Relaxed structures: R-3m BaSiF6(10-10) on I41/a AgTcO4(112)

1 cell of BaSiF6(10-10) on 1 of AgTcO4(112), with [0001] along [11-1]; the film is strained by +3.6% and −1.8% in the plane and −0.3% along its normal. The learned potential PET-MAD placed the film on the substrate, for up to three pairs of terminations. DFT then relaxed up to 6 Å on each side of the interface, with the rest of the substrate held and the rest of the film rigid, and the same atoms of each slab alone.

The interface (16 Ag, 9 Ba, 54 F, 64 O, 9 Si and 16 Tc atoms), relaxed in r2SCAN+rVV10:
168
Lattice="6.8126 0 0 0 7.3915 0 0 0 57.6" pbc="T T F"
O 3.232 5.63 6.504
O 0.077 6.074 7.343
O 4.739 0.395 7.706
O 0.509 1.439 7.894
Tc 3.057 5.36 8.149
Tc 6.343 0.043 8.216
O 2.056 3.944 8.348
Ag 6.538 3.751 8.413
Ag 2.91 1.669 8.456
O 4.607 5 8.846
O 2.357 6.743 8.925
O 5.067 2.204 9.76
O 6.392 7.059 9.912
O 2.176 2.272 10.663
O 0.025 4.046 10.848
O 2.59 5.049 11.187
Tc 5.007 1.827 11.441
Ag 5.008 5.564 11.389
Ag 1.599 7.326 11.362
Tc 1.588 3.676 11.479
O 4.011 0.427 11.648
O 6.566 1.476 12.09
O 4.371 3.203 12.263
O 0.255 5.895 12.902
O 1.535 3.345 13.17
O 4.222 6.008 13.769
O 2.038 0.351 13.95
O 4.603 1.384 14.359
Tc 3.601 0 14.588
Ag 0.194 1.848 14.588
Ag 3.601 3.696 14.588
Tc 0.194 5.544 14.588
O 6.005 4.16 14.817
O 1.756 5.192 15.226
O 6.386 6.927 15.407
O 2.26 2.199 16.006
O 3.54 7.04 16.274
O 6.226 2.312 16.874
O 4.043 4.047 17.055
O 6.607 5.079 17.464
Ag 5.606 0 17.693
Tc 2.199 1.848 17.693
Tc 5.606 3.696 17.693
Ag 2.199 5.544 17.693
O 1.197 0.464 17.922
O 3.761 1.497 18.331
O 1.578 3.232 18.512
O 4.265 5.895 19.111
O 5.545 3.345 19.379
O 1.419 6.008 19.978
O 6.048 0.351 20.159
O 1.8 1.384 20.568
Tc 0.798 0 20.797
Ag 4.204 1.848 20.797
Ag 0.798 3.696 20.797
Tc 4.204 5.544 20.797
O 3.202 4.16 21.026
O 5.766 5.192 21.436
O 3.583 6.927 21.617
O 6.27 2.199 22.216
O 0.737 7.04 22.484
O 3.424 2.312 23.083
O 1.241 4.047 23.264
O 3.805 5.079 23.673
Ag 2.803 0 23.902
Tc 6.209 1.848 23.902
Tc 2.803 3.696 23.902
Ag 6.209 5.544 23.902
O 5.207 0.464 24.131
O 0.959 1.497 24.54
O 5.588 3.232 24.721
O 1.462 5.895 25.32
O 2.742 3.345 25.589
O 5.443 6.024 26.208
O 3.244 0.383 26.359
O 5.815 1.414 26.834
Tc 4.799 0.021 27.01
Tc 1.416 5.532 27.008
Ag 1.39 1.893 27.084
Ag 4.82 3.682 27.106
O 0.404 4.165 27.294
O 2.979 5.175 27.648
O 0.825 6.922 27.851
O 3.328 2.265 28.517
O 4.701 7.06 28.694
O 0.673 2.533 29.551
O 5.321 4.311 29.718
Ag 0.056 0.229 29.909
Ag 3.4 5.547 30.099
Tc 3.409 1.852 30.207
O 1.062 5.247 30.348
Tc 0.01 3.858 30.443
O 2.435 0.432 30.539
O 5.055 1.587 30.581
O 2.875 3.178 31.127
F 5.96 6.611 31.924
O 6.637 3.448 32.078
F 3.965 5.458 32.585
F 3.961 0.416 32.75
Ba 1.597 6.571 33.322
Si 4.973 6.61 33.315
F 3.708 2.935 33.928
F 6.007 0.395 33.976
F 5.977 5.402 33.95
F 1.678 1.723 34.463
F 1.678 4.106 34.53
F 4.02 6.534 34.716
Si 2.671 2.894 35.223
Ba 6.044 2.912 35.211
F 3.613 1.673 35.937
F 3.614 4.075 35.998
F 1.401 6.6 35.963
F 1.617 2.863 36.561
F 6.226 0.396 36.671
F 6.234 5.397 36.666
Si 0.403 6.595 37.344
Ba 3.814 6.591 37.366
F 1.402 0.387 38.024
F 5.936 2.897 38.007
F 1.407 5.41 38.024
F 3.95 1.71 38.714
F 3.946 4.079 38.711
F 6.218 6.592 38.716
Ba 1.538 2.897 39.388
Si 4.948 2.897 39.393
F 5.949 1.714 40.076
F 5.943 4.082 40.076
F 3.665 6.593 40.059
F 1.675 0.383 40.763
F 3.947 2.897 40.768
F 1.679 5.406 40.766
Si 2.677 6.592 41.445
Ba 6.08 6.593 41.44
F 3.673 0.387 42.127
F 1.394 2.897 42.111
F 3.678 5.41 42.127
F 6.221 1.71 42.817
F 6.216 4.079 42.814
F 1.677 6.592 42.82
Si 0.406 2.897 43.496
Ba 3.809 2.897 43.492
F 1.407 1.714 44.179
F 1.402 4.082 44.179
F 5.936 6.593 44.162
F 3.946 0.383 44.866
F 6.218 2.897 44.871
F 3.95 5.406 44.869
Si 4.949 6.592 45.54
Ba 1.531 6.597 45.566
F 5.935 0.395 46.222
F 5.94 5.402 46.224
F 3.766 2.894 46.336
F 1.772 1.693 46.932
F 1.772 4.099 46.928
F 3.951 6.593 46.922
Ba 6.166 2.901 47.627
Si 2.715 2.897 47.677
F 1.299 6.591 48.283
F 3.712 1.715 48.406
F 3.712 4.083 48.401
F 6.15 0.409 49.001
F 1.677 2.9 48.971
F 6.156 5.38 49.007
Ba 3.71 6.596 49.555
Si 0.335 6.594 49.726
F 1.342 0.377 50.359
F 1.351 5.427 50.366
F 6.087 6.594 51.027

The slab of I41/a AgTcO4(112) alone (16 Ag, 64 O and 16 Tc atoms), relaxed in r2SCAN+rVV10:
96
Lattice="6.8126 0 0 0 7.3915 0 0 0 40.32" pbc="T T F"
O 3.232 5.63 7.419
O 0.077 6.074 8.258
O 4.739 0.395 8.621
O 0.509 1.439 8.809
Tc 6.343 0.043 9.131
Tc 3.057 5.36 9.064
Ag 6.538 3.751 9.329
O 2.056 3.944 9.263
Ag 2.91 1.669 9.371
O 4.607 5 9.761
O 2.357 6.743 9.84
O 5.067 2.204 10.675
O 6.392 7.059 10.827
O 2.176 2.272 11.578
O 0.025 4.046 11.763
O 2.59 5.049 12.102
Ag 5.008 5.564 12.304
Ag 1.599 7.326 12.277
Tc 5.007 1.827 12.357
Tc 1.588 3.676 12.394
O 4.011 0.427 12.563
O 6.566 1.476 13.005
O 4.371 3.203 13.178
O 0.255 5.895 13.817
O 1.535 3.345 14.085
O 4.222 6.008 14.684
O 2.038 0.351 14.865
O 4.603 1.384 15.274
Tc 3.601 0 15.503
Ag 0.194 1.848 15.503
Ag 3.601 3.696 15.503
Tc 0.194 5.544 15.503
O 6.005 4.16 15.732
O 1.756 5.192 16.141
O 6.386 6.927 16.322
O 2.26 2.199 16.921
O 3.54 7.04 17.189
O 6.226 2.312 17.789
O 4.043 4.047 17.97
O 6.607 5.079 18.379
Ag 5.606 0 18.608
Tc 2.199 1.848 18.608
Tc 5.606 3.696 18.608
Ag 2.199 5.544 18.608
O 1.197 0.464 18.837
O 3.761 1.497 19.246
O 1.578 3.232 19.427
O 4.265 5.895 20.026
O 5.545 3.345 20.294
O 1.419 6.008 20.893
O 6.048 0.351 21.074
O 1.8 1.384 21.483
Tc 0.798 0 21.712
Ag 4.204 1.848 21.712
Ag 0.798 3.696 21.712
Tc 4.204 5.544 21.712
O 3.202 4.16 21.941
O 5.766 5.192 22.351
O 3.583 6.927 22.531
O 6.27 2.199 23.131
O 0.737 7.04 23.399
O 3.424 2.312 23.998
O 1.241 4.047 24.179
O 3.805 5.079 24.588
Ag 2.803 0 24.817
Tc 6.209 1.848 24.817
Tc 2.803 3.696 24.817
Ag 6.209 5.544 24.817
O 5.207 0.464 25.046
O 0.959 1.497 25.455
O 5.588 3.232 25.636
O 1.462 5.895 26.235
O 2.742 3.345 26.503
O 5.457 6.041 27.13
O 3.254 0.375 27.304
O 5.815 1.421 27.761
Tc 1.409 5.561 27.926
Tc 4.813 0.023 27.954
Ag 1.41 1.914 28.026
Ag 4.81 3.685 27.994
O 0.401 4.191 28.222
O 2.976 5.188 28.548
O 0.836 6.97 28.745
O 3.411 2.196 29.468
O 4.739 7.039 29.635
O 0.643 2.501 30.465
O 5.207 4.249 30.524
Ag 0.098 0.186 30.949
O 0.948 5.305 31.029
Ag 3.289 5.513 30.978
Tc 3.465 1.815 31.164
Tc 6.755 3.891 31.231
O 2.486 0.419 31.495
O 5.075 1.466 31.656
O 2.92 3.171 32.044
O 6.564 3.633 32.877

The strained slab of R-3m BaSiF6(10-10) alone (9 Ba, 54 F and 9 Si atoms), relaxed in r2SCAN+rVV10:
72
Lattice="6.8126 0 0 0 7.3915 0 0 0 33.6" pbc="T T F"
F 6.062 6.591 7.244
F 3.993 0.371 7.914
F 3.992 5.419 7.91
Si 5.005 6.589 8.542
Ba 1.628 6.588 8.699
F 6.002 0.405 9.268
F 3.664 2.894 9.287
F 6 5.379 9.266
F 1.633 1.705 9.854
F 1.632 4.079 9.854
F 4.042 6.588 9.985
Si 2.628 2.892 10.579
Ba 5.991 2.892 10.626
F 3.571 1.69 11.325
F 3.571 4.094 11.327
F 1.396 6.587 11.325
F 1.579 2.892 11.921
F 6.222 0.388 12.024
F 6.225 5.39 12.026
Si 0.397 6.586 12.706
Ba 3.81 6.587 12.683
F 1.394 0.38 13.383
F 5.928 2.89 13.366
F 1.399 5.403 13.382
F 3.942 1.703 14.072
F 3.938 4.072 14.069
F 6.21 6.586 14.075
Ba 1.53 2.89 14.747
Si 4.94 2.89 14.752
F 5.941 1.707 15.434
F 5.935 4.075 15.434
F 3.657 6.586 15.417
F 1.667 0.376 16.121
F 3.939 2.89 16.127
F 1.671 5.399 16.124
Si 2.669 6.585 16.803
Ba 6.071 6.586 16.799
F 3.665 0.38 17.486
F 1.386 2.89 17.469
F 3.67 5.403 17.486
F 6.213 1.703 18.176
F 6.208 4.072 18.173
F 1.668 6.586 18.178
Si 0.398 2.89 18.855
Ba 3.801 2.89 18.851
F 1.399 1.707 19.538
F 1.394 4.075 19.538
F 5.928 6.586 19.521
F 3.938 0.376 20.225
F 6.21 2.89 20.23
F 3.942 5.399 20.228
Ba 1.523 6.59 20.924
Si 4.94 6.585 20.898
F 5.927 0.388 21.581
F 5.932 5.395 21.583
F 3.758 2.887 21.695
F 1.764 1.687 22.291
F 1.764 4.092 22.287
F 3.942 6.586 22.281
Si 2.707 2.89 23.036
Ba 6.158 2.894 22.985
F 1.291 6.584 23.642
F 3.704 1.708 23.765
F 3.704 4.076 23.76
F 1.669 2.893 24.33
F 6.142 0.402 24.359
F 6.147 5.373 24.366
Ba 3.702 6.589 24.914
Si 0.327 6.587 25.085
F 1.333 0.371 25.718
F 1.343 5.42 25.725
F 6.079 6.587 26.386
